Relaxed structures from a DFT study of Be on In's site at the In core of the 90° Shockley partial in InP (F-43m)

They can include metastable forms and reference structures, such as a clean host or a free molecule. Learned potentials proposed many of the starting structures, and made any amorphous part.

The defect in the dipole's cell (BeIn287P288, charge -1), relaxed in r2SCAN:
576
Lattice="20.4103 -20.5032 0.021 22.9027 20.5032 -0.0398 0 0 16.707" pbc="T T T"
P 21.231 -17.519 0.023
In 23.623 -16.655 0.026
P 16.28 -14.094 0.019
P 23.513 -14.097 0.012
In 18.695 -13.238 0.017
P 11.416 -10.67 0.028
P 18.671 -10.673 0.008
In 8.963 -6.36 0.02
In 30.703 -6.439 0.006
P 37.688 -3.922 -0.005
P 8.876 -3.793 0.023
In 3.972 -2.983 0.021
In 1.141 0.43 0.029
P 36.88 2.933 0.002
In 39.288 3.844 -0.013
P 17.408 6.391 -0.012
P 24.598 6.418 -0.015
P 31.882 6.356 0.032
In 34.306 7.243 -0.001
In 19.808 7.253 -0.017
In 27.024 7.263 -0.007
P 19.829 9.808 -0.007
P 27.057 9.828 -0.008
In 15.047 10.63 0.016
In 22.227 10.68 -0.014
In 29.477 10.688 0.007
P 22.182 13.238 -0.015
P 29.451 13.257 -0.009
In 17.39 14.038 -0.011
In 24.586 14.098 -0.017
P 24.466 16.655 -0.025
In 19.634 17.498 -0.024
P 3.571 -0.442 0.095
In 8.301 0.422 0.055
In 31.878 3.768 0.091
P 15.007 13.172 0.066
In 33.165 -3.058 0.232
P 33.915 -0.622 0.845
P 35.998 -0.601 1.802
P 15.63 -0.301 1.838
P 12.746 -3.733 1.95
In 11.563 0.643 1.914
In 12.669 -6.318 2.039
In 15.242 -2.859 1.995
P 30.023 -0.497 1.979
P 22.92 -0.432 2.048
In 18.12 0.429 2.035
In 25.369 0.441 1.982
P 11.405 3.135 2.05
In 13.856 3.846 2.024
In 9.06 7.296 2.033
P 17.628 -17.511 2.108
In 20.033 -16.649 2.11
P 19.913 -14.092 2.103
P 27.085 -14.057 2.074
In 15.025 -13.273 2.108
In 22.317 -13.241 2.099
P 15.035 -10.687 2.1
P 22.285 -10.684 2.089
P 29.452 -10.672 2.072
In 31.868 -9.9 2.077
In 10.212 -9.772 2.12
In 17.459 -9.823 2.1
In 24.683 -9.82 2.087
P 31.852 -7.367 2.076
P 17.514 -7.251 2.097
P 24.719 -7.267 2.079
P 10.227 -7.18 2.11
In 19.943 -6.406 2.086
In 27.12 -6.419 2.075
P 27.221 -3.865 2.062
P 5.234 -3.814 2.119
P 20.094 -3.846 2.087
In 36.52 -3.104 2.101
In 22.52 -2.973 2.069
In 29.621 -3.035 2.07
In 7.653 -2.916 2.147
In 4.828 0.435 2.147
In 40.86 0.44 2.067
P 4.406 2.978 2.088
P 18.474 2.974 2.059
P 25.701 2.987 2.051
In 35.548 3.702 2.094
In 20.879 3.848 2.061
In 28.167 3.812 2.058
In 6.762 3.903 2.053
P 35.508 6.311 2.075
P 13.847 6.392 2.052
P 20.993 6.404 2.073
P 28.241 6.385 2.074
In 16.238 7.247 2.077
In 30.678 7.232 2.124
In 23.399 7.275 2.073
P 16.242 9.79 2.099
P 23.434 9.834 2.076
P 30.703 9.819 2.095
In 18.632 10.658 2.081
In 25.847 10.694 2.078
P 18.583 13.209 2.084
P 25.816 13.258 2.075
In 20.969 14.084 2.074
In 28.231 14.125 2.082
P 20.842 16.638 2.062
In 23.227 17.509 2.059
P 22.865 20.057 2.063
In 34.232 -6.524 2.199
P 33.035 2.87 2.227
P 7.303 -0.366 2.259
P 34.17 -3.996 2.351
In 32.356 0.383 2.604
P 12.362 -0.486 4.013
In 28.825 0.416 4.025
In 37.134 0.412 4.002
P 30.644 -4.071 4.141
P 16.394 -3.748 4.136
In 11.609 -2.968 4.112
In 26.089 -2.987 4.149
P 26.428 -0.441 4.118
P 39.619 -0.441 4.104
In 21.713 0.437 4.13
In 14.752 0.462 4.123
P 22.063 2.982 4.143
In 24.493 3.848 4.138
P 10.256 6.515 4.13
In 12.675 7.262 4.143
In 19.648 17.526 4.145
P 21.234 -17.519 4.197
In 23.629 -16.659 4.198
P 16.279 -14.104 4.191
P 23.509 -14.105 4.188
In 18.694 -13.245 4.189
In 25.9 -13.246 4.181
P 11.42 -10.682 4.199
P 18.675 -10.681 4.183
P 25.855 -10.697 4.174
In 28.251 -9.864 4.165
In 13.833 -9.774 4.18
In 21.089 -9.83 4.178
P 21.137 -7.271 4.17
P 28.251 -7.327 4.164
P 13.858 -7.184 4.16
In 30.667 -6.588 4.169
In 23.544 -6.404 4.165
In 9.022 -6.261 4.204
In 16.296 -6.33 4.159
P 37.709 -3.899 4.198
P 23.681 -3.849 4.156
P 9.047 -3.65 4.214
In 3.944 -2.988 4.196
In 18.877 -2.964 4.155
P 3.57 -0.442 4.185
P 19.251 -0.421 4.157
In 1.154 0.432 4.168
P 29.355 2.94 4.169
P 14.941 3.005 4.151
P 36.86 2.964 4.167
P 7.878 3.106 4.167
In 17.341 3.849 4.157
In 39.287 3.834 4.151
In 10.242 3.993 4.184
P 31.877 6.347 4.233
P 17.411 6.4 4.17
P 24.607 6.412 4.153
In 34.309 7.227 4.167
In 19.808 7.258 4.163
In 27.032 7.271 4.157
P 12.654 9.801 4.154
P 19.829 9.811 4.168
P 27.075 9.843 4.161
In 15.056 10.617 4.194
In 22.226 10.681 4.165
In 29.498 10.721 4.175
P 15.028 13.15 4.241
P 22.177 13.237 4.163
P 29.503 13.306 4.166
In 17.393 14.054 4.178
In 24.579 14.094 4.16
P 24.446 16.649 4.152
In 31.86 3.759 4.311
In 32.938 -3.115 4.431
In 8.378 0.593 4.417
P 32.249 -0.639 5.072
In 10.845 0.597 5.748
P 30.172 -0.642 5.931
P 17.513 -7.229 6.239
P 27.188 -3.897 6.248
P 20.086 -3.841 6.233
In 29.588 -3.132 6.218
In 22.513 -2.973 6.239
P 36.143 -0.486 6.154
P 22.894 -0.431 6.216
In 40.856 0.43 6.183
In 25.318 0.455 6.221
P 11.438 3.049 6.203
P 18.488 2.976 6.248
P 25.678 2.998 6.236
In 20.896 3.843 6.238
In 28.129 3.845 6.23
P 13.841 6.426 6.237
P 21 6.403 6.248
In 9.063 7.298 6.237
In 23.407 7.266 6.243
P 25.803 13.24 6.247
In 28.216 14.1 6.249
P 20.846 16.653 6.238
In 23.232 17.524 6.242
P 22.893 20.075 6.224
P 17.611 -17.517 6.282
In 20.021 -16.66 6.285
P 19.904 -14.099 6.281
P 27.085 -14.062 6.283
In 15.068 -13.229 6.279
In 22.31 -13.249 6.277
P 15.051 -10.656 6.265
P 22.277 -10.69 6.27
P 29.453 -10.668 6.259
In 31.866 -9.883 6.269
In 10.215 -9.78 6.287
In 17.47 -9.797 6.261
In 24.676 -9.828 6.26
P 24.706 -7.276 6.257
P 31.853 -7.347 6.278
P 10.228 -7.188 6.288
In 34.242 -6.518 6.343
In 19.944 -6.398 6.25
In 27.11 -6.446 6.255
In 12.667 -6.317 6.276
P 5.202 -3.848 6.276
P 12.738 -3.728 6.289
In 36.505 -3.028 6.268
In 7.608 -2.929 6.287
In 15.241 -2.908 6.28
P 7.009 -0.433 6.336
In 4.635 0.427 6.317
In 18.106 0.435 6.287
P 4.382 2.984 6.276
In 35.636 3.832 6.284
In 6.748 3.894 6.28
In 13.823 3.882 6.251
P 28.229 6.41 6.253
P 35.555 6.4 6.26
In 16.239 7.256 6.263
In 30.665 7.256 6.299
P 16.246 9.799 6.284
P 23.434 9.826 6.25
P 30.698 9.834 6.27
In 18.638 10.659 6.257
In 25.846 10.679 6.25
P 18.594 13.206 6.259
In 20.975 14.098 6.251
P 34.189 -3.983 6.441
P 15.642 -0.367 6.362
P 33.216 2.931 6.405
In 33.813 0.434 6.795
P 10.563 -0.448 8.085
P 26.601 -0.431 8.238
In 29.106 0.424 8.155
In 37.354 0.389 8.214
In 28.277 -9.811 8.345
P 21.128 -7.258 8.346
P 28.301 -7.264 8.345
P 13.892 -7.232 8.339
In 16.328 -6.388 8.346
In 23.54 -6.396 8.343
P 30.773 -3.887 8.341
P 37.691 -3.918 8.348
P 16.471 -3.829 8.333
P 23.679 -3.835 8.331
In 18.921 -2.986 8.336
In 26.09 -2.958 8.326
In 11.268 -2.921 8.281
P 19.35 -0.453 8.317
P 39.761 -0.446 8.309
In 21.756 0.442 8.31
P 7.935 2.984 8.341
P 22.072 2.989 8.33
P 29.387 2.969 8.295
P 15.013 3.106 8.339
In 39.291 3.845 8.341
In 10.29 3.904 8.303
In 17.389 3.909 8.34
In 24.494 3.862 8.328
P 10.258 6.447 8.308
P 17.447 6.448 8.348
P 24.6 6.419 8.338
In 12.658 7.262 8.326
In 19.84 7.289 8.339
In 27.025 7.26 8.346
P 12.654 9.796 8.331
P 19.844 9.837 8.348
P 27.053 9.824 8.345
In 22.241 10.695 8.34
P 29.439 13.244 8.345
P 22.187 13.25 8.339
In 17.392 14.042 8.342
In 24.59 14.104 8.338
P 24.464 16.659 8.329
In 19.638 17.501 8.33
P 21.224 -17.519 8.377
In 23.615 -16.654 8.381
P 16.28 -14.092 8.373
P 23.513 -14.096 8.367
In 18.694 -13.23 8.369
In 25.894 -13.2 8.357
P 11.415 -10.672 8.382
P 18.667 -10.663 8.358
P 25.875 -10.653 8.351
In 13.839 -9.806 8.361
In 21.084 -9.819 8.355
In 8.948 -6.378 8.378
In 30.708 -6.444 8.359
P 8.851 -3.82 8.382
In 3.969 -2.981 8.377
P 3.566 -0.44 8.448
In 1.138 0.43 8.384
In 8.177 0.41 8.424
P 36.882 2.934 8.356
In 31.875 3.767 8.443
P 31.88 6.354 8.385
In 34.305 7.241 8.352
In 15.049 10.637 8.372
In 29.473 10.678 8.361
P 15.009 13.178 8.42
In 14.545 0.598 8.53
In 33.169 -3.06 8.587
P 33.918 -0.621 9.199
In 12.074 0.597 9.839
P 35.999 -0.602 10.151
P 12.753 -3.717 10.297
P 30.018 -0.496 10.328
In 25.374 0.443 10.331
P 27.088 -14.061 10.43
P 22.284 -10.681 10.441
P 29.453 -10.673 10.427
In 31.869 -9.901 10.441
In 24.683 -9.817 10.44
P 31.854 -7.368 10.434
P 24.716 -7.263 10.43
In 19.938 -6.403 10.439
In 27.118 -6.415 10.428
In 12.67 -6.3 10.394
P 27.218 -3.861 10.413
P 20.088 -3.843 10.437
In 22.515 -2.968 10.421
In 29.62 -3.035 10.421
In 15.277 -2.92 10.41
P 22.928 -0.427 10.395
In 18.275 0.428 10.435
In 40.866 0.442 10.425
P 4.397 2.978 10.443
P 11.434 3.039 10.381
P 18.514 2.983 10.423
P 25.705 2.99 10.406
In 35.547 3.703 10.446
In 28.169 3.814 10.412
In 6.756 3.897 10.404
In 20.908 3.857 10.424
In 13.793 3.95 10.397
P 35.508 6.312 10.429
P 21.009 6.413 10.428
P 28.243 6.387 10.428
P 13.848 6.478 10.429
In 9.065 7.295 10.385
In 16.253 7.271 10.436
In 23.411 7.28 10.43
P 23.439 9.839 10.431
P 30.705 9.82 10.449
In 18.64 10.673 10.437
In 25.851 10.695 10.434
P 18.587 13.221 10.44
P 25.815 13.258 10.43
In 20.974 14.091 10.429
In 28.23 14.122 10.438
P 20.844 16.644 10.418
In 23.229 17.513 10.416
P 22.873 20.062 10.427
P 17.628 -17.51 10.463
In 20.033 -16.648 10.466
P 19.912 -14.089 10.455
In 15.025 -13.271 10.463
In 22.316 -13.239 10.453
P 15.035 -10.686 10.456
In 10.214 -9.77 10.474
In 17.457 -9.814 10.453
P 10.232 -7.18 10.463
P 17.506 -7.241 10.455
P 5.229 -3.819 10.474
In 36.521 -3.105 10.455
In 7.65 -2.925 10.51
P 15.902 -0.433 10.466
In 4.799 0.433 10.516
In 30.679 7.233 10.478
P 16.25 9.812 10.455
In 34.233 -6.524 10.555
P 7.254 -0.384 10.644
P 33.033 2.871 10.58
P 34.171 -3.995 10.707
In 32.352 0.383 10.956
P 12.363 -0.42 12.229
In 28.825 0.417 12.378
In 37.129 0.412 12.359
P 16.278 -14.104 12.544
P 23.509 -14.105 12.542
In 18.693 -13.244 12.541
In 25.901 -13.246 12.532
P 18.674 -10.681 12.534
P 25.855 -10.696 12.526
In 28.251 -9.864 12.519
In 13.831 -9.768 12.534
In 21.088 -9.829 12.53
P 21.135 -7.27 12.522
P 28.249 -7.327 12.516
P 13.859 -7.178 12.514
In 30.666 -6.588 12.524
In 23.541 -6.401 12.517
In 16.303 -6.344 12.543
P 30.642 -4.07 12.494
P 23.679 -3.845 12.507
In 18.891 -2.969 12.521
In 26.088 -2.983 12.501
In 11.649 -2.882 12.459
P 26.427 -0.437 12.473
P 39.615 -0.44 12.457
In 1.16 0.432 12.538
In 21.786 0.439 12.515
P 29.356 2.941 12.524
P 14.94 2.981 12.46
P 22.081 2.988 12.511
P 36.859 2.964 12.521
P 7.889 3.096 12.511
In 17.329 3.839 12.502
In 39.287 3.834 12.505
In 24.506 3.854 12.499
In 10.266 3.965 12.461
P 17.415 6.394 12.52
P 24.615 6.418 12.512
P 10.261 6.496 12.475
In 34.309 7.229 12.522
In 12.671 7.266 12.532
In 19.81 7.257 12.514
In 27.038 7.276 12.513
P 12.652 9.806 12.526
P 19.831 9.811 12.521
P 27.081 9.848 12.517
In 22.227 10.681 12.519
In 29.504 10.728 12.529
P 22.178 13.237 12.518
P 29.513 13.313 12.519
In 17.393 14.055 12.535
In 24.58 14.094 12.515
P 24.447 16.65 12.508
In 19.647 17.527 12.501
P 21.236 -17.519 12.553
In 23.631 -16.66 12.555
P 11.42 -10.68 12.555
In 9.033 -6.245 12.554
P 37.708 -3.898 12.554
P 16.414 -3.771 12.557
P 9.077 -3.636 12.562
In 3.946 -2.99 12.551
P 3.579 -0.442 12.572
P 19.358 -0.44 12.558
In 14.756 0.42 12.573
P 31.877 6.349 12.587
In 15.055 10.619 12.552
P 15.028 13.152 12.598
In 31.86 3.76 12.664
In 32.936 -3.114 12.785
In 8.373 0.582 12.768
P 32.245 -0.638 13.424
In 10.89 0.647 13.986
P 30.17 -0.642 14.286
P 36.137 -0.487 14.509
In 40.85 0.43 14.539
P 11.439 3.079 14.53
P 17.611 -17.518 14.637
In 20.022 -16.661 14.64
P 19.903 -14.1 14.633
P 27.088 -14.065 14.634
In 15.067 -13.229 14.632
In 22.309 -13.249 14.63
P 15.051 -10.657 14.617
P 22.276 -10.691 14.622
P 29.453 -10.674 14.61
In 31.863 -9.88 14.633
In 10.219 -9.77 14.642
In 17.474 -9.811 14.62
In 24.674 -9.828 14.611
P 24.705 -7.276 14.608
P 31.849 -7.344 14.636
P 10.238 -7.176 14.639
P 17.524 -7.248 14.609
In 19.95 -6.404 14.61
In 27.108 -6.447 14.607
In 12.674 -6.292 14.625
P 27.186 -3.897 14.6
P 5.212 -3.845 14.629
P 20.1 -3.849 14.597
P 12.754 -3.701 14.64
In 29.585 -3.131 14.571
In 22.524 -2.976 14.599
In 36.502 -3.028 14.623
In 7.624 -2.942 14.624
P 22.926 -0.437 14.608
In 18.134 0.424 14.624
In 25.34 0.456 14.592
P 4.396 2.982 14.63
P 18.477 2.972 14.599
P 25.686 3.001 14.597
In 13.856 3.799 14.588
In 20.884 3.843 14.594
In 28.135 3.849 14.587
In 35.634 3.831 14.638
In 6.763 3.892 14.62
P 13.852 6.362 14.602
P 20.996 6.4 14.601
P 28.233 6.413 14.609
P 35.555 6.4 14.614
In 16.231 7.243 14.609
In 9.066 7.289 14.575
In 23.404 7.266 14.598
P 16.243 9.787 14.637
P 23.433 9.825 14.605
P 30.703 9.841 14.624
In 18.635 10.65 14.61
In 25.846 10.68 14.605
P 18.593 13.199 14.613
P 25.807 13.242 14.601
In 20.972 14.094 14.605
In 28.221 14.102 14.6
P 20.844 16.65 14.593
In 23.231 17.522 14.597
P 22.886 20.072 14.583
In 34.24 -6.518 14.699
In 15.255 -2.858 14.682
P 7.063 -0.44 14.727
In 4.675 0.428 14.694
In 30.669 7.261 14.654
P 34.185 -3.984 14.795
P 33.215 2.932 14.758
P 15.649 -0.305 14.85
In 33.806 0.433 15.152
P 10.81 -0.369 16.461
In 29.115 0.424 16.513
In 11.3 -2.91 16.646
P 26.615 -0.435 16.606
In 37.348 0.387 16.569
In 10.276 3.926 16.611
In 25.893 -13.2 16.706
P 25.872 -10.654 16.702
In 13.84 -9.805 16.712
In 21.086 -9.825 16.71
In 28.275 -9.815 16.695
P 21.134 -7.264 16.704
P 28.299 -7.268 16.697
P 13.892 -7.229 16.687
In 16.33 -6.394 16.704
In 23.545 -6.4 16.699
P 30.769 -3.884 16.694
P 16.486 -3.837 16.697
P 23.687 -3.841 16.69
In 18.932 -2.987 16.693
In 26.096 -2.96 16.683
P 19.331 -0.45 16.69
P 39.753 -0.45 16.662
In 21.742 0.439 16.68
Be 15.228 0.711 16.69
P 14.96 2.824 16.674
P 7.942 2.983 16.693
P 22.063 2.986 16.684
P 29.391 2.969 16.651
In 17.306 3.845 16.681
In 24.487 3.861 16.683
P 10.259 6.46 16.66
In 12.671 7.239 16.67
P 12.657 9.777 16.684
